Relaxed point defects in Cd2SnGeP4 (I-4)

Each is one defect in a periodic cell, named by the atoms that it adds and removes. Nearby atoms may have rearranged, and its site needn't be the most stable one. Unless it was free, the lattice is the bulk crystal's, which may come from another functional.

One P vacancy (Cd12Ge6P23Sn6, charge -3), relaxed in r2SCAN+rVV10:
47
Lattice="2.9111 -8.7332 -5.5922 2.9111 8.7332 -5.5922 8.7332 -2.9111 5.5922" pbc="T T T"
Cd 5.85 -2.882 -8.381
P 4.32 -4.48 -7.092
P 7.422 -1.372 -7.031
P 4.296 1.291 -7.014
Cd 2.909 -2.994 -5.575
Cd 8.698 -3.003 -5.554
Sn 5.847 -0.084 -5.591
Cd 2.945 2.927 -5.598
Sn 5.527 -6.179 -5.504
Cd 3.059 -8.179 -5.181
P 7.027 -4.419 -4.22
P 13.054 -4.21 -4.189
P 7.219 1.521 -4.203
P 4.531 4.299 -4.159
P 4.462 -1.561 -4.095
P 10.349 -1.59 -4.132
Cd 2.999 -6.225 -3.11
Ge 5.615 -8.511 -2.908
Ge 5.871 2.883 -2.854
Cd 8.65 -5.837 -2.804
Ge 5.823 -3.007 -2.843
Ge 11.671 -2.968 -2.776
Cd 8.767 -0.016 -2.832
Cd 2.921 0.031 -2.726
P 4.402 -4.392 -1.605
P 10.308 -10.043 -1.478
P 10.261 -4.299 -1.459
P 7.182 -1.611 -1.502
P 10.283 1.608 -1.471
P 4.471 1.67 -1.486
P 7.23 4.265 -1.508
P 7.236 -7.49 -1.444
P 1.306 -1.415 -1.276
Cd 5.902 -5.82 -0.073
Sn 2.946 -2.932 -0.083
Cd 5.762 -0.01 -0.072
Sn 8.749 -2.894 -0.016
Sn 8.753 2.953 -0.002
Sn 8.811 -8.686 0.061
P 4.149 -1.322 1.409
P 7.358 1.392 1.4
P 7.377 -4.391 1.461
P 10.066 -1.335 1.454
P 10.116 -7.179 1.644
Cd 5.774 -2.789 2.761
Ge 8.711 0.077 2.773
Ge 8.75 -5.696 2.865

One P vacancy (Cd12Ge6P23Sn6, charge -1), loosely relaxed in r2SCAN+rVV10:
47
Lattice="2.9111 -8.7332 -5.5922 2.9111 8.7332 -5.5922 8.7332 -2.9111 5.5922" pbc="T T T"
Cd 5.905 -2.851 -8.359
Ge 8.452 0.166 -8.445
Cd 5.664 3.041 -8.207
P 4.319 -4.444 -7.153
P 4.326 1.266 -7.026
P 7.46 -1.409 -6.947
Cd 3.079 -8.521 -5.623
Sn 5.384 -6.161 -5.578
Sn 5.884 -0.093 -5.567
Sn 11.613 -0.011 -5.601
Cd 2.967 2.909 -5.57
Cd 8.67 -3.112 -5.495
P 6.932 -4.496 -4.219
P 13.118 -4.18 -4.174
P 4.46 -1.57 -4.127
P 10.298 -1.596 -4.139
P 7.165 1.534 -4.124
P 4.535 4.303 -4.124
Ge 5.821 -2.987 -2.853
Cd 8.651 -5.837 -2.849
Ge 11.675 -2.927 -2.826
Cd 2.961 0.044 -2.807
Cd 8.747 -0.01 -2.803
Ge 5.828 2.898 -2.767
P 10.305 -10.001 -1.492
P 7.196 -7.467 -1.5
P 10.261 -4.27 -1.53
P 7.171 -1.605 -1.498
P 10.332 1.57 -1.48
P 7.249 4.262 -1.474
P 4.499 -4.289 -1.431
P 1.443 -1.544 -1.423
P 4.408 1.629 -1.426
Cd 11.671 -5.838 -0.085
Cd 5.918 -5.892 0.009
Sn 2.998 -2.881 0.045
Sn 8.756 -2.9 -0.043
Cd 5.773 -0.01 -0.04
Sn 8.827 2.959 -0.023
P 10.078 -7.172 1.432
P 10.064 -1.35 1.447
P 7.399 1.425 1.368
P 7.423 -4.417 1.469
P 4.192 -1.268 1.534
Ge 8.727 0.101 2.735
Ge 8.776 -5.775 2.811
Cd 5.819 -2.842 2.773

One P vacancy (Cd12Ge6P23Sn6, charge -4, atomic moments summing to 0.5 μB), relaxed in r2SCAN+rVV10:
47
Lattice="2.9111 -8.7332 -5.5922 2.9111 8.7332 -5.5922 8.7332 -2.9111 5.5922" pbc="T T T"
Cd 5.831 -2.927 -8.368
P 4.303 -4.491 -7.054
P 7.407 -1.39 -7.062
P 4.346 1.318 -7.089
Cd 8.722 -2.982 -5.576
Sn 5.85 -0.08 -5.62
Cd 2.973 2.912 -5.628
Sn 5.415 -6.129 -5.306
Cd 3.174 -8.289 -5.107
P 7.052 -4.346 -4.208
P 13.035 -4.239 -4.182
P 10.356 -1.573 -4.16
P 7.225 1.522 -4.225
P 4.536 4.287 -4.158
P 4.451 -1.523 -4.084
Cd 3.063 -6.103 -3.184
Ge 5.519 -8.58 -3.071
Cd 8.63 -5.83 -2.802
Ge 5.83 -2.963 -2.828
Ge 11.671 -2.951 -2.799
Cd 8.77 -0.01 -2.845
Ge 5.856 2.849 -2.831
Cd 2.938 0.071 -2.663
P 7.165 -7.538 -1.561
P 4.411 -4.365 -1.593
P 10.256 -4.27 -1.465
P 7.173 -1.564 -1.477
P 10.284 1.602 -1.471
P 7.24 4.241 -1.507
P 10.381 -10.115 -1.435
P 4.403 1.754 -1.394
P 1.315 -1.397 -1.25
Cd 5.928 -5.854 -0.116
Sn 2.961 -2.92 -0.058
Cd 5.7 0.016 -0.058
Sn 8.792 -8.69 -0.037
Cd 11.627 -5.88 0.024
Sn 8.744 -2.874 -0.011
Sn 8.735 2.917 0.013
P 7.388 -4.418 1.434
P 7.345 1.363 1.432
P 4.192 -1.379 1.465
P 10.086 -1.331 1.454
P 10.06 -7.182 1.582
Cd 5.838 -2.833 2.791
Ge 8.718 0.051 2.8
Ge 8.775 -5.705 2.86

One Cd vacancy (Cd11Ge6P24Sn6, charge -2), relaxed in r2SCAN+rVV10:
47
Lattice="2.9111 -8.7332 -5.5922 2.9111 8.7332 -5.5922 8.7332 -2.9111 5.5922" pbc="T T T"
Cd 5.765 -2.793 -8.515
P 4.312 -4.446 -7.113
P 7.355 -1.327 -7.074
P 4.27 1.333 -7.076
Sn 5.746 -5.861 -5.588
Cd 2.916 -2.94 -5.587
Cd 8.734 -2.915 -5.614
Sn 5.792 -0.009 -5.602
Cd 2.916 2.907 -5.582
P 4.377 -7.586 -4.369
P 13.099 -4.063 -4.342
P 7.129 -4.296 -4.155
P 4.445 -1.522 -4.085
P 10.303 -1.535 -4.134
P 7.143 1.536 -4.137
P 4.496 4.301 -4.129
Ge 5.791 -8.695 -2.865
Cd 2.981 -5.957 -2.93
Ge 11.676 -2.959 -2.862
Cd 8.725 -5.825 -2.803
Ge 5.806 -2.933 -2.802
Cd 8.73 -0.001 -2.792
Ge 5.818 2.915 -2.792
Cd 2.786 -0.059 -2.663
P 7.194 -7.413 -1.468
P 4.424 -4.292 -1.499
P 10.281 -4.253 -1.47
P 7.182 -1.591 -1.451
P 4.431 1.579 -1.462
P 10.27 1.573 -1.463
P 7.225 4.238 -1.463
P 10.496 -10.162 -1.251
P 1.181 -1.477 -1.225
Sn 8.783 -8.782 -0.049
Cd 5.845 -5.811 0.012
Sn 2.894 -2.878 -0.04
Sn 8.745 -2.92 0.014
Cd 5.801 0.005 0.021
Sn 8.803 2.964 0.041
P 10.07 -7.221 1.476
P 7.424 -4.463 1.502
P 4.279 -1.414 1.513
P 10.061 -1.363 1.488
P 7.417 1.386 1.453
Ge 8.684 -0.015 2.847
Ge 8.809 -5.808 2.862
Cd 5.954 -2.845 2.925

One Ge vacancy (Cd12Ge5P24Sn6, charge -4), relaxed in r2SCAN+rVV10:
47
Lattice="2.9111 -8.7332 -5.5922 2.9111 8.7332 -5.5922 8.7332 -2.9111 5.5922" pbc="T T T"
Cd 5.81 -0.006 -11.164
Cd 5.919 -3.039 -8.516
Ge 8.728 -0.048 -8.383
Cd 5.793 2.922 -8.281
P 4.291 -4.5 -7.052
P 7.386 -1.425 -7.073
P 4.298 1.303 -6.937
Sn 5.838 -5.971 -5.653
Cd 8.872 -3.056 -5.707
Cd 2.932 -2.909 -5.592
Sn 11.623 -0.008 -5.595
Sn 6.004 0.009 -5.526
Cd 8.586 2.791 -5.459
Cd 3.034 3.059 -5.474
Sn 5.679 5.825 -5.546
P 7.122 -4.297 -4.194
P 4.437 -7.362 -4.052
P 13.01 -4.314 -4.072
P 10.319 -1.58 -4.115
P 4.51 -1.53 -4.143
P 4.721 4.195 -3.997
P 6.977 1.595 -3.936
Cd 8.719 -5.823 -2.859
Cd 8.696 0.063 -2.91
Ge 5.807 -2.949 -2.806
Ge 11.704 -2.905 -2.763
Ge 11.611 2.933 -2.787
Cd 3.031 0.107 -2.72
Cd 8.619 5.762 -2.688
P 4.544 1.795 -1.62
P 7.102 4.032 -1.646
P 10.257 -10.067 -1.483
P 7.171 -7.375 -1.455
P 10.259 -4.242 -1.469
P 7.173 -1.56 -1.483
P 1.374 -1.497 -1.54
P 4.432 -4.214 -1.392
P 10.28 1.564 -1.448
Cd 5.697 0.118 -0.128
Sn 8.704 3.034 -0.087
Sn 8.701 -2.889 -0.003
P 7.358 -4.451 1.449
P 4.256 -1.355 1.424
P 10.075 -1.342 1.441
P 7.409 1.386 1.391
P 10.057 -7.19 1.475
Ge 8.722 0.028 2.767

One Ge vacancy (Cd12Ge5P24Sn6, charge -3, atomic moments summing to 0.5 μB), relaxed in r2SCAN+rVV10:
47
Lattice="2.9111 -8.7332 -5.5922 2.9111 8.7332 -5.5922 8.7332 -2.9111 5.5922" pbc="T T T"
Cd 5.816 -0.011 -11.161
Cd 5.937 -3.053 -8.425
Ge 8.723 -0.048 -8.385
Cd 5.797 2.927 -8.307
P 4.293 -4.512 -7.038
P 7.394 -1.404 -7.033
P 4.274 1.314 -6.986
Cd 8.879 -3.059 -5.694
Sn 5.842 -5.975 -5.639
Cd 2.934 -2.893 -5.599
Sn 11.633 -0.011 -5.593
Sn 5.745 5.779 -5.557
Sn 5.942 0.046 -5.55
Cd 8.637 2.822 -5.508
Cd 2.973 2.998 -5.513
P 7.129 -4.298 -4.2
P 4.438 -7.368 -4.054
P 13.033 -4.323 -4.059
P 10.292 -1.553 -4.115
P 4.5 -1.51 -4.143
P 4.697 4.115 -4.052
P 6.955 1.703 -3.999
Cd 8.719 -5.828 -2.863
Cd 8.663 0.101 -2.853
Ge 5.824 -2.927 -2.837
Ge 11.678 -2.912 -2.781
Cd 3.013 0.089 -2.681
Cd 8.645 5.763 -2.676
P 4.531 1.79 -1.614
P 7.13 4.042 -1.631
P 10.269 -10.071 -1.473
P 7.182 -7.39 -1.463
P 10.252 -4.244 -1.478
P 1.382 -1.542 -1.494
P 7.161 -1.543 -1.483
P 4.465 -4.219 -1.437
P 10.265 1.588 -1.447
Cd 5.676 0.112 -0.114
Sn 8.7 3.039 -0.054
Sn 8.707 -2.883 -0.013
P 4.256 -1.376 1.444
P 7.406 1.373 1.391
P 10.067 -7.184 1.464
P 7.373 -4.44 1.452
P 10.07 -1.365 1.465
Ge 8.716 -5.804 2.798
Ge 8.72 0.025 2.773

One Sn vacancy (Cd12Ge6P24Sn5, charge -4), loosely relaxed in r2SCAN+rVV10:
47
Lattice="2.9111 -8.7332 -5.5922 2.9111 8.7332 -5.5922 8.7332 -2.9111 5.5922" pbc="T T T"
Cd 5.853 -0.016 -11.144
Ge 8.707 -0.114 -8.329
Cd 5.943 -2.737 -8.227
Cd 5.713 2.743 -8.198
P 4.286 -4.449 -7.046
P 7.205 -0.997 -6.853
P 4.415 1.054 -6.799
Cd 8.576 -2.784 -5.716
Cd 3.012 2.849 -5.697
Sn 5.817 -5.843 -5.602
Sn 11.621 0.006 -5.576
Sn 5.836 5.776 -5.6
Cd 3.01 -2.809 -5.451
Cd 8.626 2.75 -5.466
P 6.818 1.38 -4.358
P 4.794 -1.405 -4.347
P 10.251 -1.538 -4.153
P 4.515 -7.366 -4.087
P 7.147 -4.288 -4.141
P 12.958 -4.244 -4.069
P 4.441 4.333 -4.083
Cd 3.083 -0.116 -2.968
Cd 8.568 0.119 -2.99
Ge 5.697 -2.909 -2.878
Ge 5.904 2.882 -2.892
Cd 8.738 -5.802 -2.799
Ge 11.658 2.89 -2.795
Cd 8.733 5.799 -2.8
Ge 11.669 -2.767 -2.704
P 10.284 -10.068 -1.452
P 7.206 -7.396 -1.482
P 10.292 -4.253 -1.457
P 1.417 -1.561 -1.495
P 7.192 -1.617 -1.535
P 4.449 1.598 -1.515
P 10.235 1.556 -1.492
P 4.464 -4.324 -1.44
P 7.155 4.279 -1.429
Cd 5.851 0.002 -0.086
Sn 8.722 -2.911 -0.032
Sn 8.757 2.965 0.002
P 7.396 -4.495 1.438
P 4.288 -1.375 1.414
P 7.416 1.368 1.441
P 10.114 -7.228 1.496
P 10.091 -1.385 1.453
Ge 8.769 -0.003 2.793

One Sn vacancy (Cd12Ge6P24Sn5, charge -3, atomic moments summing to 0.5 μB), loosely relaxed in r2SCAN+rVV10:
47
Lattice="2.9111 -8.7332 -5.5922 2.9111 8.7332 -5.5922 8.7332 -2.9111 5.5922" pbc="T T T"
Cd 5.894 -2.783 -8.267
Ge 8.691 -0.077 -8.349
Cd 5.751 2.783 -8.239
P 4.274 -4.453 -7.038
P 7.165 -1.036 -6.905
P 4.457 1.076 -6.852
Sn 5.829 -5.832 -5.611
Cd 8.581 -2.781 -5.649
Sn 11.636 0.009 -5.587
Cd 3.01 2.844 -5.635
Sn 5.833 5.784 -5.601
Cd 8.626 2.753 -5.459
Cd 3.009 -2.816 -5.435
P 4.793 -1.392 -4.353
P 6.817 1.39 -4.344
P 4.505 -7.35 -4.111
P 7.143 -4.282 -4.128
P 12.971 -4.263 -4.108
P 10.277 -1.516 -4.127
P 4.459 4.323 -4.083
Cd 3.083 -0.119 -2.963
Cd 8.565 0.122 -2.969
Ge 5.702 -2.894 -2.869
Ge 5.9 2.883 -2.868
Cd 8.74 -5.808 -2.792
Ge 11.656 2.891 -2.785
Ge 11.689 -2.83 -2.726
P 10.287 -10.067 -1.465
P 7.193 -7.392 -1.475
P 10.298 -4.262 -1.451
P 1.419 -1.562 -1.496
P 7.188 -1.609 -1.526
P 10.249 1.534 -1.483
P 4.451 1.592 -1.51
P 4.472 -4.308 -1.432
P 7.151 4.304 -1.431
Cd 5.838 -0.002 -0.068
Sn 8.717 -2.917 -0.031
Cd 0.035 -0.01 0.015
Sn 8.739 2.947 -0.008
P 7.394 -4.499 1.441
P 4.267 -1.373 1.434
P 7.408 1.367 1.444
P 10.106 -7.22 1.495
P 10.088 -1.404 1.459
Cd 5.83 -2.929 2.784
Ge 8.77 0.001 2.788

One interstitial P atom (Cd12Ge6P25Sn6, charge +1), relaxed in r2SCAN+rVV10:
49
Lattice="2.9111 -8.7332 -5.5922 2.9111 8.7332 -5.5922 8.7332 -2.9111 5.5922" pbc="T T T"
Cd 5.784 -0.192 -11.002
P 4.656 -3.504 -8.858
Cd 5.788 2.899 -8.389
Cd 6.94 -2.876 -8.254
P 3.871 -4.473 -7.084
P 4.217 1.429 -6.968
P 7.648 -1.046 -6.874
Sn 5.737 -5.739 -5.741
Sn 5.768 0.035 -5.605
Sn 11.599 0.008 -5.598
Cd 8.813 -2.944 -5.549
P 4.763 4.14 -4.32
P 4.46 -7.316 -4.201
P 7.115 -4.262 -4.244
P 4.454 -1.527 -4.162
P 7.239 1.441 -4.156
P 10.319 -1.548 -4.102
P 12.748 -4.409 -3.957
Ge 5.919 -8.573 -2.869
Cd 8.743 -5.735 -2.888
Ge 5.823 -2.904 -2.877
Ge 5.921 2.808 -2.871
Cd 8.746 -0.058 -2.775
Cd 2.818 -0.03 -2.824
Ge 11.585 2.903 -2.794
Cd 8.649 5.799 -2.804
Ge 11.573 -2.836 -2.651
P 4.503 -4.271 -1.563
P 4.355 1.622 -1.595
P 7.287 -7.29 -1.508
P 7.113 -1.546 -1.491
P 10.222 1.577 -1.466
P 7.133 4.211 -1.505
P 10.148 -4.181 -1.438
P 1.327 -1.602 -1.439
P 10.169 -10.247 -1.327
Sn 3.027 -2.897 -0.128
Cd 5.684 0.046 -0.114
Cd 5.816 -5.834 -0.027
Sn 8.597 -2.879 0.013
Sn 8.597 2.834 -0.034
Cd 11.467 -5.699 0.091
Cd 11.503 0.115 0.147
P 4.249 -1.343 1.436
P 7.246 1.308 1.434
P 10.013 -7.209 1.492
P 7.329 -4.456 1.481
P 9.95 -1.385 1.492
Ge 8.469 -0.168 2.809

One interstitial P atom (Cd12Ge6P25Sn6, charge -1), loosely relaxed in r2SCAN+rVV10:
49
Lattice="2.9111 -8.7332 -5.5922 2.9111 8.7332 -5.5922 8.7332 -2.9111 5.5922" pbc="T T T"
Cd 5.812 -2.815 -8.434
Ge 8.721 -0.021 -8.406
P 4.355 -4.527 -7.157
P 7.371 -1.332 -7.033
P 4.262 1.538 -6.908
Cd 3.071 -2.811 -5.828
Sn 5.799 -5.845 -5.585
Cd 8.761 -2.941 -5.62
Sn 5.84 0.056 -5.622
Cd 8.673 2.919 -5.601
Sn 5.774 5.754 -5.601
Cd 2.912 2.7 -5.078
P 4.501 -1.503 -4.179
P 10.265 -1.493 -4.173
P 4.438 -7.401 -4.138
P 7.14 -4.265 -4.145
P 7.175 1.548 -4.096
P 4.587 4.264 -3.961
P 12.859 -4.083 -3.912
Cd 2.854 -5.764 -2.859
Ge 5.811 -2.873 -2.827
Cd 8.738 0.054 -2.807
Cd 8.755 5.766 -2.785
Cd 8.641 -5.735 -2.67
Ge 11.597 -2.664 -2.678
Cd 2.968 -0.071 -2.716
Ge 5.926 2.893 -2.701
P 10.836 1.163 -1.913
P 4.441 -4.236 -1.506
P 10.254 -4.119 -1.451
P 1.373 -1.625 -1.505
P 7.178 -1.512 -1.49
P 10.242 -10.122 -1.418
P 7.13 -7.403 -1.446
P 4.473 1.565 -1.42
P 7.292 4.19 -1.365
Sn 8.724 -8.722 -0.032
Sn 8.642 -2.888 -0.008
P 10.79 2.173 -0.049
Cd 11.591 5.7 0.004
Cd 5.78 -0.041 0.054
Sn 8.57 2.99 0.394
P 10.262 -7.141 1.153
P 7.384 -4.483 1.409
P 4.215 -1.446 1.483
P 9.918 -1.54 1.645
P 7.216 1.334 1.655
Ge 8.899 -5.87 2.531
Ge 8.66 -0.026 2.859

One interstitial P atom (Cd12Ge6P25Sn6, charge -3), loosely relaxed in r2SCAN+rVV10:
49
Lattice="2.9111 -8.7332 -5.5922 2.9111 8.7332 -5.5922 8.7332 -2.9111 5.5922" pbc="T T T"
Cd 5.982 -2.657 -8.437
Ge 8.811 -0.06 -8.305
P 4.057 -4.241 -7.637
P 4.314 1.395 -6.964
P 7.506 -1.384 -6.893
Sn 5.533 -5.651 -5.739
Sn 5.9 0.048 -5.58
Cd 2.89 3.011 -5.552
Cd 8.936 -3.02 -5.452
Cd 8.657 3.022 -5.357
Cd 3.2 8.503 -5.365
P 12.969 -4.333 -4.211
P 7.066 -4.232 -4.211
P 4.468 -1.477 -4.187
P 4.504 4.401 -4.163
P 4.644 -7.387 -4.05
P 10.47 -1.492 -4.139
P 7.105 1.58 -3.994
P 11.336 -6.069 -3.541
P 9.742 -7.686 -3.167
Ge 11.86 -2.872 -2.877
Cd 2.97 0.162 -2.861
Cd 2.977 -5.872 -2.801
Ge 5.844 -2.829 -2.836
Cd 8.839 -0.034 -2.833
Ge 5.74 3.027 -2.755
Cd 8.129 -5.687 -2.502
P 10.368 -4.474 -1.94
P 10.433 1.614 -1.595
P 4.532 -4.25 -1.491
P 1.55 -1.558 -1.539
P 7.266 4.215 -1.485
P 7.205 -1.527 -1.448
P 4.383 1.716 -1.4
P 10.419 -10.417 -1.195
P 6.991 -7.476 -1.152
Sn 8.228 2.111 -0.407
Cd 11.716 -5.778 -0.153
Sn 8.957 -2.96 -0.234
Sn 8.899 -8.735 -0.11
Sn 3.052 -2.873 -0.018
Cd 5.966 0.269 0.049
P 10.245 -7.191 1.361
P 7.578 -4.39 1.392
P 10 -1.336 1.398
P 4.408 -1.331 1.468
Ge 8.886 -5.817 2.699
Cd 5.939 -2.961 2.804
Ge 8.606 -0.287 2.931

One interstitial P atom (Cd12Ge6P25Sn6, charge +2, atomic moments summing to 0.5 μB), loosely relaxed in r2SCAN+rVV10:
49
Lattice="2.9111 -8.7332 -5.5922 2.9111 8.7332 -5.5922 8.7332 -2.9111 5.5922" pbc="T T T"
Cd 5.794 -0.14 -11.058
Cd 5.788 2.923 -8.4
Cd 6.995 -2.852 -8.286
P 3.957 -4.441 -7.119
P 4.25 1.403 -7.004
P 7.61 -1.037 -6.853
Sn 5.775 -5.75 -5.712
Sn 5.743 0.037 -5.558
Sn 11.6 0.021 -5.596
Cd 8.729 2.904 -5.601
Cd 8.794 -2.931 -5.509
P 4.698 4.085 -4.301
P 4.445 -7.3 -4.198
P 7.098 -4.251 -4.205
P 10.34 -1.552 -4.1
P 4.429 -1.532 -4.139
P 7.215 1.475 -4.137
P 12.793 -4.393 -3.983
Ge 5.896 -8.561 -2.855
Cd 8.732 -5.742 -2.879
Ge 5.79 -2.902 -2.843
Cd 8.735 -0.069 -2.785
Cd 2.81 -0.024 -2.813
Ge 5.908 2.803 -2.804
Ge 11.598 2.909 -2.815
Cd 8.671 5.814 -2.792
Ge 11.575 -2.856 -2.65
P 4.359 1.589 -1.553
P 7.27 -7.289 -1.496
P 4.477 -4.279 -1.52
P 7.11 -1.546 -1.487
P 10.239 1.562 -1.501
P 7.135 4.239 -1.475
P 10.149 -4.194 -1.442
P 1.318 -1.601 -1.443
P 10.191 -10.186 -1.349
Sn 2.981 -2.898 -0.102
Cd 5.679 -0.001 -0.072
Sn 8.615 2.81 -0.064
Sn 8.597 -2.886 0.007
Cd 11.49 -5.707 0.062
Cd 11.503 0.021 0.052
P 7.246 1.316 1.427
P 10.027 -7.198 1.473
P 7.329 -4.449 1.484
P 4.208 -1.361 1.473
P 9.96 -1.39 1.479
P 10.48 2.292 2.202
Ge 8.501 -0.136 2.774

One interstitial P atom (Cd12Ge6P25Sn6, charge -2, atomic moments summing to 0.5 μB), loosely relaxed in r2SCAN+rVV10:
49
Lattice="2.9111 -8.7332 -5.5922 2.9111 8.7332 -5.5922 8.7332 -2.9111 5.5922" pbc="T T T"
Cd 5.892 2.833 -8.393
Ge 8.823 -0.051 -8.313
Cd 6.145 -2.692 -8.208
P 4.132 -4.257 -7.644
P 4.34 1.451 -6.873
P 7.641 -1.345 -6.767
Sn 5.5 -5.717 -5.703
Sn 5.906 0.015 -5.551
Sn 11.704 -0.03 -5.556
Cd 2.99 8.502 -5.47
Cd 8.921 -3.197 -5.412
Cd 8.666 2.977 -5.434
P 7.057 -4.356 -4.155
P 4.47 -1.535 -4.192
P 4.486 4.436 -4.15
P 4.551 -7.486 -4.072
P 10.422 -1.626 -4.114
P 7.102 1.593 -4.031
P 11.759 -6.073 -3.847
P 13.066 -4.268 -3.833
P 9.855 -7.497 -3.534
Cd 8.8 -0.074 -2.934
Cd 2.954 0.126 -2.884
Ge 5.819 -2.906 -2.844
Ge 5.732 3.026 -2.788
Ge 11.763 -2.807 -2.642
Cd 8.404 -5.672 -2.471
P 10.53 1.526 -1.784
P 4.486 -4.265 -1.484
P 10.254 -4.167 -1.482
P 1.5 -1.528 -1.535
P 7.148 -1.519 -1.523
P 7.279 4.177 -1.51
P 4.351 1.716 -1.45
P 10.291 -10.296 -1.261
P 7.09 -7.437 -1.23
Sn 8.327 2.003 -0.641
Cd 11.74 -5.818 -0.216
Sn 8.724 -2.82 -0.063
Cd 5.888 0.229 -0.063
Sn 3.014 -2.854 -0.031
Cd 11.592 0.172 0.063
P 10.295 -7.219 1.323
P 7.524 -4.432 1.427
P 4.378 -1.325 1.44
P 9.975 -1.279 1.435
Ge 8.967 -5.822 2.641
Cd 5.862 -2.958 2.782
Ge 8.522 -0.172 2.907

One interstitial P atom (Cd12Ge6P25Sn6, charge -4, atomic moments summing to 0.5 μB), loosely relaxed in r2SCAN+rVV10:
49
Lattice="2.9111 -8.7332 -5.5922 2.9111 8.7332 -5.5922 8.7332 -2.9111 5.5922" pbc="T T T"
Cd 5.954 -2.682 -8.435
Ge 8.793 -0.058 -8.261
P 4.035 -4.256 -7.636
P 4.314 1.385 -6.982
P 7.479 -1.414 -6.883
Sn 5.504 -5.631 -5.711
Sn 5.905 0.059 -5.579
Cd 8.962 -3.004 -5.429
Cd 8.631 3.122 -5.333
Cd 3.25 8.442 -5.324
P 12.955 -4.36 -4.234
P 7.088 -4.232 -4.198
P 4.474 -1.466 -4.187
P 10.538 -1.452 -4.198
P 4.5 4.4 -4.173
P 4.647 -7.399 -4.036
P 7.112 1.599 -3.994
P 11.308 -6.106 -3.528
P 9.718 -7.684 -3.124
Ge 11.849 -2.882 -2.908
Cd 8.87 -0.049 -2.878
Cd 2.969 0.158 -2.861
Cd 2.979 -5.875 -2.806
Ge 5.868 -2.813 -2.844
Ge 5.724 3.022 -2.754
Cd 8.053 -5.759 -2.495
P 10.344 -4.498 -1.991
P 10.416 1.628 -1.608
P 4.536 -4.224 -1.506
P 1.559 -1.571 -1.54
P 7.257 4.215 -1.488
P 7.208 -1.495 -1.449
P 4.359 1.729 -1.387
P 10.503 -10.484 -1.164
P 6.884 -7.468 -1.057
Sn 8.211 2.107 -0.407
Sn 8.969 -8.682 -0.251
Sn 8.977 -2.954 -0.261
Cd 11.706 -5.743 -0.168
Sn 3.064 -2.863 -0.013
Cd 11.618 0.105 0.017
Cd 5.942 0.279 0.07
P 10.273 -7.187 1.365
P 7.595 -4.357 1.398
P 10.021 -1.347 1.389
P 4.411 -1.329 1.511
Ge 8.895 -5.821 2.68
Cd 5.963 -2.952 2.838
Ge 8.617 -0.335 2.932

One interstitial Ge atom (Cd12Ge7P24Sn6, charge +4), relaxed in r2SCAN+rVV10:
49
Lattice="2.9111 -8.7332 -5.5922 2.9111 8.7332 -5.5922 8.7332 -2.9111 5.5922" pbc="T T T"
Cd 5.834 -2.91 -8.452
Ge 8.513 -0.039 -8.452
Cd 5.796 2.864 -8.42
P 7.285 -1.367 -7.052
P 4.283 1.353 -7.063
P 4.369 -4.402 -6.992
Sn 5.861 -5.808 -5.591
Cd 8.711 -2.871 -5.616
Sn 5.786 0.006 -5.607
Cd 2.949 2.946 -5.609
Cd 2.976 -2.888 -5.535
Sn 11.633 -0.029 -5.373
P 4.392 -7.361 -4.258
P 7.212 1.513 -4.201
P 7.174 -4.264 -4.146
P 12.892 -4.347 -4.116
P 10.253 -1.597 -4.074
P 4.513 -1.511 -4.088
P 4.531 4.305 -4.148
Ge 8.752 -8.83 -2.984
Ge 5.867 2.889 -2.881
Ge 5.853 -2.9 -2.823
Ge 11.643 -2.908 -2.761
Cd 2.929 -0.007 -2.794
Cd 8.703 0 -2.803
Ge 11.664 2.877 -2.773
Cd 8.698 5.53 -2.846
Cd 8.787 -5.566 -2.748
P 7.291 -7.578 -1.634
P 4.52 -4.335 -1.576
P 10.228 -9.975 -1.52
P 1.412 -1.595 -1.487
P 7.244 -1.618 -1.453
P 10.266 1.535 -1.488
P 4.443 1.628 -1.525
P 10.352 -4.21 -1.357
P 7.107 4.22 -1.441
Cd 5.784 -0.01 -0.276
Sn 2.936 -3.066 -0.156
Sn 8.726 2.916 -0.11
Cd 5.846 -5.737 0.032
Sn 8.812 -2.848 0.04
Cd 11.61 5.621 0.015
P 7.505 -4.472 1.422
P 10.107 -7.155 1.474
P 4.179 -1.399 1.481
P 10.156 -1.326 1.488
P 7.438 1.4 1.606
Ge 8.936 0.057 2.854

One interstitial Ge atom (Cd12Ge7P24Sn6, charge +3, atomic moments summing to 0.5 μB), relaxed in r2SCAN+rVV10:
49
Lattice="2.9111 -8.7332 -5.5922 2.9111 8.7332 -5.5922 8.7332 -2.9111 5.5922" pbc="T T T"
Cd 5.834 -2.915 -8.434
Ge 8.556 -0.027 -8.441
Cd 5.818 2.876 -8.393
P 7.307 -1.364 -7.053
P 4.289 1.342 -7.06
P 4.346 -4.446 -7.032
Sn 5.853 -5.828 -5.611
Cd 2.961 -2.924 -5.566
Cd 8.719 -2.887 -5.611
Sn 5.798 -0.001 -5.602
Cd 2.947 2.937 -5.619
Sn 11.629 -0.02 -5.37
P 4.415 -7.353 -4.221
P 7.165 -4.283 -4.159
P 7.195 1.52 -4.178
P 12.934 -4.314 -4.118
P 10.255 -1.596 -4.064
P 4.508 -1.545 -4.12
P 4.508 4.293 -4.146
Ge 8.732 -8.76 -2.917
Ge 5.852 2.896 -2.865
Cd 8.785 -5.627 -2.786
Ge 5.841 -2.924 -2.828
Ge 11.651 -2.917 -2.765
Cd 2.941 -0.023 -2.82
Cd 8.71 0.011 -2.794
Ge 11.662 2.891 -2.78
Cd 8.725 5.611 -2.83
P 10.243 -9.999 -1.487
P 7.22 -7.5 -1.521
P 4.493 -4.298 -1.525
P 1.398 -1.572 -1.488
P 7.242 -1.63 -1.488
P 4.445 1.604 -1.53
P 10.272 1.552 -1.481
P 7.133 4.233 -1.455
P 10.341 -4.241 -1.392
Cd 5.828 -0.009 -0.252
Sn 2.91 -3.009 -0.107
Sn 8.749 2.945 -0.085
Cd 5.835 -5.766 0.022
Sn 8.791 -2.885 0.01
Cd 11.627 5.686 0.012
P 7.476 -4.472 1.428
P 10.114 -7.164 1.498
P 4.208 -1.374 1.454
P 10.152 -1.365 1.453
P 7.441 1.356 1.5
Ge 8.905 0.014 2.799
